Relaxed structures: P-4m2 HgCdTe2(100) [zincblende (110)] on Fd-3m Si(110)

2 cells of HgCdTe2(100) on 3 of Si(110), with [001] along [1-1-2]; the film is strained by +2.1% and +1.5% in the plane and −1.5% along its normal. The learned potential PET-MAD placed the film on the substrate, for up to three pairs of terminations. DFT then relaxed up to 6 Å on each side of the interface, with the rest of the substrate held and the rest of the film rigid, and the same atoms of each slab alone.

The interface (10 Cd, 6 H, 10 Hg, 72 Si and 20 Te atoms), relaxed in r2SCAN+rVV10:
118
Lattice="3.8403 5.431 0 -7.6806 5.431 0 0 0 60.48" pbc="T T F"
H 0.008 2.223 7.745
H -5.749 4.58 7.745
H -1.909 4.58 7.745
H 1.932 4.58 7.745
H -3.832 7.654 7.745
H 0.008 7.654 7.745
Si 0.008 1.355 8.962
Si -5.753 5.451 8.961
Si -1.913 5.451 8.961
Si 1.927 5.451 8.961
Si -3.832 6.786 8.962
Si 0.008 6.786 8.962
Si -3.835 2.723 10.861
Si 0.006 2.723 10.861
Si -5.754 4.077 10.86
Si -1.914 4.077 10.86
Si 1.927 4.077 10.86
Si -3.835 8.154 10.861
Si 0.004 1.359 12.774
Si -5.758 5.435 12.775
Si -1.918 5.435 12.775
Si 1.922 5.435 12.775
Si -3.836 6.79 12.774
Si 0.004 6.79 12.774
Si -3.84 2.716 14.688
Si 0 2.716 14.688
Si -5.76 4.073 14.688
Si -1.92 4.073 14.688
Si 1.92 4.073 14.688
Si -3.84 8.146 14.688
Si 0 1.358 16.608
Si -5.76 5.431 16.608
Si -1.92 5.431 16.608
Si 1.92 5.431 16.608
Si -3.84 6.789 16.608
Si 0 6.789 16.608
Si -3.84 2.716 18.529
Si 0 2.716 18.529
Si -5.76 4.073 18.529
Si -1.92 4.073 18.529
Si 1.92 4.073 18.529
Si -3.84 8.146 18.529
Si 0 1.358 20.449
Si -5.76 5.431 20.449
Si -1.92 5.431 20.449
Si 1.92 5.431 20.449
Si -3.84 6.789 20.449
Si 0 6.789 20.449
Si -3.84 2.716 22.369
Si 0 2.716 22.369
Si -5.76 4.073 22.369
Si -1.92 4.073 22.369
Si 1.92 4.073 22.369
Si -3.84 8.146 22.369
Si 0 1.358 24.289
Si -5.76 5.431 24.289
Si -1.92 5.431 24.289
Si 1.92 5.431 24.289
Si -3.84 6.789 24.289
Si 0 6.789 24.289
Si -3.826 2.71 26.22
Si -0.003 2.706 26.213
Si -1.903 4.059 26.182
Si -3.852 8.162 26.188
Si -1.924 9.502 26.206
Si 1.906 4.089 26.258
Si -3.84 6.726 28.033
Si -5.809 5.433 28.113
Si -1.871 5.46 28.056
Si -0.047 1.405 28.168
Si 0.029 6.826 28.179
Si 1.94 5.392 28.26
Si -3.895 2.9 30.016
Si -1.959 4.177 29.999
Si -3.686 8.013 29.956
Si 1.939 3.817 30.132
Si -5.844 4.195 30.105
Si -0.059 2.638 30.214
Hg -6.85 6.04 31.542
Te -2.79 6.15 31.637
Hg 0.515 6.999 31.962
Te 1.997 4.736 32.533
Te -2.304 3.16 34.317
Te -6.105 5.994 34.383
Cd 0.511 3.146 34.456
Cd -3.337 5.753 34.572
Te 1.547 4.639 36.636
Hg 0.563 7.323 36.638
Te -2.293 7.354 36.636
Hg -3.277 10.039 36.638
Cd 0.58 3.241 38.906
Te -2.272 3.279 38.907
Te -6.113 5.995 38.907
Cd -3.26 5.957 38.906
Te 1.547 4.639 41.176
Hg 0.563 7.323 41.178
Te -2.293 7.354 41.176
Hg -3.277 10.039 41.178
Cd 0.58 3.241 43.446
Te -2.272 3.279 43.448
Te -6.113 5.995 43.448
Cd -3.26 5.957 43.446
Te 1.547 4.639 45.717
Hg 0.563 7.323 45.719
Te -2.293 7.354 45.717
Hg -3.277 10.039 45.719
Cd 0.58 3.241 47.987
Te -2.272 3.279 47.988
Te -6.113 5.995 47.988
Cd -3.26 5.957 47.987
Te 1.59 4.668 50.223
Te -2.251 7.384 50.223
Hg 0.629 7.382 50.361
Hg -3.211 10.098 50.361
Cd 0.328 2.881 51.948
Cd -3.513 5.596 51.948
Te -2.351 3.165 52.734
Te -6.191 5.881 52.734

The strained slab of P-4m2 HgCdTe2(100) [zincblende (110)] alone (10 Cd, 10 Hg and 20 Te atoms), relaxed in r2SCAN+rVV10:
40
Lattice="3.8403 5.431 0 -7.6806 5.431 0 0 0 34.56" pbc="T T F"
Te 1.479 4.544 6.889
Te -2.361 7.259 6.889
Hg 0.278 6.919 7.676
Hg -3.563 9.634 7.676
Cd 0.587 3.276 9.242
Cd -3.254 5.991 9.242
Te -2.268 3.313 9.35
Te -6.108 6.028 9.35
Te 1.533 4.619 11.585
Te -2.307 7.334 11.585
Hg 0.549 7.303 11.588
Hg -3.291 10.018 11.588
Cd 0.566 3.221 13.855
Te -2.286 3.259 13.857
Cd -3.274 5.936 13.855
Te -6.127 5.974 13.857
Te 1.533 4.619 16.126
Te -2.307 7.334 16.126
Hg 0.549 7.303 16.128
Hg -3.291 10.018 16.128
Cd 0.566 3.221 18.396
Te -2.286 3.259 18.397
Cd -3.274 5.936 18.396
Te -6.127 5.974 18.397
Te 1.533 4.619 20.666
Te -2.307 7.334 20.666
Hg 0.549 7.303 20.668
Hg -3.291 10.018 20.668
Cd 0.566 3.221 22.936
Te -2.286 3.259 22.938
Cd -3.274 5.936 22.936
Te -6.127 5.974 22.938
Te 1.576 4.648 25.172
Te -2.265 7.363 25.172
Hg 0.615 7.362 25.311
Hg -3.225 10.077 25.311
Cd 0.314 2.86 26.897
Cd -3.527 5.576 26.897
Te -2.365 3.145 27.684
Te -6.205 5.86 27.684

The interface (10 Cd, 6 H, 10 Hg, 72 Si and 20 Te atoms), relaxed in r2SCAN+rVV10:
118
Lattice="3.8403 5.431 0 -7.6806 5.431 0 0 0 60.48" pbc="T T F"
H 0.008 2.223 7.735
H -5.749 4.58 7.735
H -1.909 4.58 7.735
H 1.932 4.58 7.735
H -3.832 7.654 7.735
H 0.008 7.654 7.735
Si 0.008 1.355 8.952
Si -5.753 5.451 8.951
Si -1.913 5.451 8.951
Si 1.927 5.451 8.951
Si -3.832 6.786 8.952
Si 0.008 6.786 8.952
Si -5.754 4.077 10.85
Si -1.914 4.077 10.85
Si 1.927 4.077 10.85
Si -3.835 2.723 10.851
Si 0.006 2.723 10.851
Si -3.835 8.154 10.851
Si 0.004 1.359 12.764
Si -5.758 5.435 12.765
Si -1.918 5.435 12.765
Si 1.922 5.435 12.765
Si -3.836 6.79 12.764
Si 0.004 6.79 12.764
Si -3.84 2.716 14.678
Si 0 2.716 14.678
Si -5.76 4.073 14.678
Si -1.92 4.073 14.678
Si 1.92 4.073 14.678
Si -3.84 8.146 14.678
Si 0 1.358 16.598
Si -5.76 5.431 16.598
Si -1.92 5.431 16.598
Si 1.92 5.431 16.598
Si -3.84 6.789 16.598
Si 0 6.789 16.598
Si -3.84 2.716 18.519
Si 0 2.716 18.519
Si -5.76 4.073 18.519
Si -1.92 4.073 18.519
Si 1.92 4.073 18.519
Si -3.84 8.146 18.519
Si 0 1.358 20.439
Si -5.76 5.431 20.439
Si -1.92 5.431 20.439
Si 1.92 5.431 20.439
Si -3.84 6.789 20.439
Si 0 6.789 20.439
Si -3.84 2.716 22.359
Si 0 2.716 22.359
Si -5.76 4.073 22.359
Si -1.92 4.073 22.359
Si 1.92 4.073 22.359
Si -3.84 8.146 22.359
Si 0 1.358 24.279
Si -5.76 5.431 24.279
Si -1.92 5.431 24.279
Si 1.92 5.431 24.279
Si -3.84 6.789 24.279
Si 0 6.789 24.279
Si -0.007 2.728 26.184
Si -5.743 4.065 26.177
Si -1.932 4.082 26.243
Si 1.918 4.073 26.199
Si -3.822 8.142 26.21
Si -0.006 8.137 26.204
Si 0.001 1.291 28.036
Si 1.865 5.437 28.107
Si -5.704 5.464 28.058
Si -1.9 5.392 28.238
Si -3.804 6.835 28.173
Si -0.045 6.837 28.159
Si 0.186 2.6 29.948
Si -5.786 4.152 29.983
Si -3.877 8.319 30.019
Si -1.901 3.804 30.101
Si 1.873 4.209 30.097
Si -0.063 8.054 30.212
Cd 0.748 5.981 31.629
Te -6.627 6.122 31.674
Cd -3.702 6.941 32.084
Te -1.922 4.809 32.481
Te -2.353 8.532 34.287
Te 1.538 5.978 34.405
Hg -3.343 3.158 34.456
Hg -7.238 5.639 34.731
Te -2.316 4.65 36.656
Cd 0.537 4.611 36.654
Cd -3.303 7.327 36.654
Te -6.156 7.365 36.656
Hg -3.289 3.24 38.927
Hg -7.129 5.956 38.927
Te 1.533 5.989 38.925
Te -2.308 8.704 38.925
Te -2.316 4.65 41.196
Cd 0.537 4.611 41.195
Cd -3.303 7.327 41.195
Te -6.156 7.365 41.196
Hg -3.289 3.24 43.467
Hg -7.129 5.956 43.467
Te 1.533 5.989 43.465
Te -2.308 8.704 43.465
Te -2.316 4.65 45.737
Cd 0.537 4.611 45.735
Cd -3.303 7.327 45.735
Te -6.156 7.365 45.737
Hg -3.289 3.24 48.008
Hg -7.129 5.956 48.008
Te 1.533 5.989 48.005
Te -2.308 8.704 48.005
Cd 0.581 4.649 50.337
Te -2.275 4.681 50.267
Te -6.115 7.396 50.267
Cd -3.259 7.365 50.337
Hg -3.546 2.872 51.967
Hg -7.386 5.588 51.967
Te 1.466 5.889 52.722
Te -2.375 8.604 52.722

The strained slab of P-4m2 HgCdTe2(100) [zincblende (110)] alone (10 Cd, 10 Hg and 20 Te atoms), relaxed in r2SCAN+rVV10:
40
Lattice="3.8403 5.431 0 -7.6806 5.431 0 0 0 34.56" pbc="T T F"
Te -2.4 4.586 6.885
Te -6.24 7.302 6.885
Cd 0.253 4.265 7.681
Cd -3.587 6.98 7.681
Hg -3.277 3.342 9.242
Hg -7.117 6.058 9.242
Te 1.526 6.063 9.381
Te -2.314 8.778 9.381
Cd 0.511 4.633 11.615
Te -2.342 4.671 11.617
Cd -3.329 7.348 11.615
Te -6.182 7.387 11.617
Hg -3.315 3.261 13.888
Hg -7.155 5.977 13.888
Te 1.507 6.01 13.885
Te -2.333 8.726 13.885
Cd 0.511 4.633 16.155
Te -2.342 4.671 16.157
Cd -3.329 7.348 16.155
Te -6.182 7.387 16.157
Hg -3.315 3.261 18.428
Hg -7.155 5.977 18.428
Te 1.507 6.01 18.426
Te -2.333 8.726 18.426
Cd 0.511 4.633 20.696
Te -2.342 4.671 20.697
Cd -3.329 7.348 20.696
Te -6.182 7.387 20.697
Hg -3.315 3.261 22.968
Hg -7.155 5.977 22.968
Te 1.507 6.01 22.966
Te -2.333 8.726 22.966
Te -2.301 4.702 25.228
Te -6.141 7.418 25.228
Cd 0.556 4.671 25.298
Cd -3.285 7.386 25.298
Hg -3.571 2.893 26.927
Hg -7.412 5.609 26.927
Te 1.44 5.91 27.683
Te -2.4 8.626 27.683
